Relaxed structures: P4/nmm LaOF(001) on Fd-3m ZnRh2O4(100)

2 cells of LaOF(001) on 1 of ZnRh2O4(100), with [1-10] along [011]; the film is strained by +4.8% and +4.8% in the plane and −3.2% along its normal. The learned potential PET-MAD placed the film on the substrate, for up to three pairs of terminations. DFT then relaxed up to 6 Å on each side of the interface, with the rest of the substrate held and the rest of the film rigid, and the same atoms of each slab alone.

The interface (16 F, 16 La, 60 O, 22 Rh and 11 Zn atoms), relaxed in r2SCAN+rVV10:
125
Lattice="6.0143 0 0 0 6.0143 0 0 0 60.48" pbc="T T F"
O 1.665 3.435 7.306
Rh 0.313 4.628 7.652
O 4.829 5.679 7.76
Zn 2.681 2.93 8.757
O 0.009 4.556 9.644
Rh 4.527 5.96 9.631
O 2.981 1.316 9.719
O 6.008 1.282 9.681
Rh 1.445 5.937 9.676
O 2.994 4.582 9.779
Zn 5.99 2.848 10.764
O 1.644 0.003 11.734
O 4.38 0.005 11.729
Rh 3.003 1.497 11.79
Rh 3.007 4.51 11.8
O 1.618 3.003 11.881
O 4.376 3.005 11.884
Zn 6.002 0 12.85
O 3.007 1.62 13.838
O 3.007 4.395 13.838
Rh 1.504 3.007 13.92
Rh 4.511 3.007 13.92
O 0 1.62 14.002
O 0 4.395 14.002
Zn 3.007 0 14.983
Rh 0 1.504 16.046
O 1.388 3.007 15.964
O 4.627 3.007 15.964
Rh 0 4.511 16.046
O 1.388 0 16.128
O 4.627 0 16.128
Zn 3.007 3.007 17.109
O 0 1.388 18.091
O 0 4.627 18.091
Rh 1.504 0 18.172
Rh 4.511 0 18.172
O 3.007 1.388 18.255
O 3.007 4.627 18.255
Zn 0 3.007 19.236
O 1.62 0 20.217
O 4.395 0 20.217
Rh 3.007 1.504 20.299
Rh 3.007 4.511 20.299
O 1.62 3.007 20.381
O 4.395 3.007 20.381
Zn 0 0 21.362
O 3.007 1.62 22.343
O 3.007 4.395 22.343
Rh 1.504 3.007 22.425
Rh 4.511 3.007 22.425
O 0 1.62 22.507
O 0 4.395 22.507
Zn 3.007 0 23.489
O 1.388 3.007 24.47
O 4.627 3.007 24.47
O 1.388 0 24.634
O 4.627 0 24.634
Rh 0 1.504 24.552
Rh 0 4.511 24.552
Zn 3.007 2.98 25.619
O 0.009 1.374 26.594
O 0.008 4.617 26.603
Rh 1.526 6.01 26.668
Rh 4.519 6.012 26.678
O 3.017 1.38 26.76
O 3.024 4.611 26.789
Zn 0.142 2.983 27.747
O 1.711 6.004 28.689
O 4.433 6.003 28.695
Rh 3.04 4.477 28.789
Rh 3.038 1.515 28.858
O 1.69 3.007 28.863
O 4.416 2.993 28.935
Zn 0.087 5.733 29.645
F 5.992 1.503 30.816
O 3.172 1.567 30.859
Rh 4.611 2.987 30.904
F 3.128 4.433 30.898
O 5.95 4.506 31.036
La 1.481 3.037 32.464
La 4.449 0.031 32.56
O 5.937 1.581 33.647
O 2.94 1.538 33.746
O 2.959 4.527 33.68
O 5.965 4.551 33.808
La 1.442 0.027 34.906
La 4.464 3.048 34.933
F 2.949 1.537 36.535
F 5.956 1.536 36.535
F 2.949 4.543 36.535
F 5.957 4.544 36.535
La 4.453 0.033 38.147
La 1.446 3.04 38.147
O 2.949 1.536 39.342
O 5.957 1.537 39.341
O 2.95 4.544 39.341
O 5.956 4.543 39.342
La 1.446 0.032 40.536
La 4.454 3.039 40.536
F 2.949 1.537 42.148
F 5.956 1.536 42.148
F 2.949 4.543 42.148
F 5.957 4.544 42.148
La 4.453 0.033 43.76
La 1.446 3.04 43.76
O 2.949 1.536 44.955
O 5.957 1.537 44.954
O 2.95 4.544 44.954
O 5.956 4.543 44.955
La 1.446 0.032 46.149
La 4.454 3.039 46.149
F 2.949 1.537 47.761
F 5.956 1.536 47.761
F 2.949 4.543 47.761
F 5.957 4.544 47.761
La 4.448 0.032 49.404
La 1.441 3.039 49.404
O 2.951 1.531 50.465
O 5.958 4.539 50.465
O 5.961 1.536 50.752
O 2.954 4.543 50.752
La 1.451 0.029 51.815
La 4.458 3.036 51.815
F 2.969 1.51 53.153
F 5.976 4.517 53.153

The strained slab of P4/nmm LaOF(001) alone (16 F, 16 La and 16 O atoms), relaxed in r2SCAN+rVV10:
48
Lattice="6.0143 0 0 0 6.0143 0 0 0 35.84" pbc="T T F"
F 5.968 1.544 6.968
F 2.925 4.515 6.967
La 4.45 0.016 8.278
La 1.444 3.023 8.269
O 2.947 1.518 9.326
O 5.955 4.527 9.327
O 5.949 1.513 9.624
O 2.954 4.532 9.622
La 1.443 0.014 10.683
La 4.451 3.021 10.683
F 2.944 1.513 12.305
F 5.951 1.512 12.305
F 2.943 4.519 12.305
F 5.951 4.52 12.305
La 4.448 0.008 13.916
La 1.441 3.015 13.916
O 2.944 1.512 15.112
O 5.952 1.513 15.11
O 2.944 4.52 15.11
O 5.951 4.519 15.112
La 1.441 0.008 16.305
La 4.448 3.015 16.305
F 2.944 1.513 17.918
F 5.951 1.512 17.917
F 2.943 4.519 17.917
F 5.951 4.52 17.918
La 4.448 0.008 19.529
La 1.441 3.015 19.529
O 2.944 1.512 20.724
O 5.952 1.513 20.723
O 2.944 4.52 20.723
O 5.951 4.519 20.724
La 1.441 0.008 21.918
La 4.448 3.015 21.918
F 2.944 1.513 23.53
F 5.951 1.512 23.53
F 2.943 4.519 23.53
F 5.951 4.52 23.53
La 4.443 0.007 25.174
La 1.436 3.015 25.174
O 2.946 1.507 26.235
O 5.953 4.514 26.235
O 5.956 1.511 26.521
O 2.949 4.518 26.521
La 1.446 0.005 27.584
La 4.453 3.012 27.584
F 2.964 1.486 28.922
F 5.971 4.493 28.922
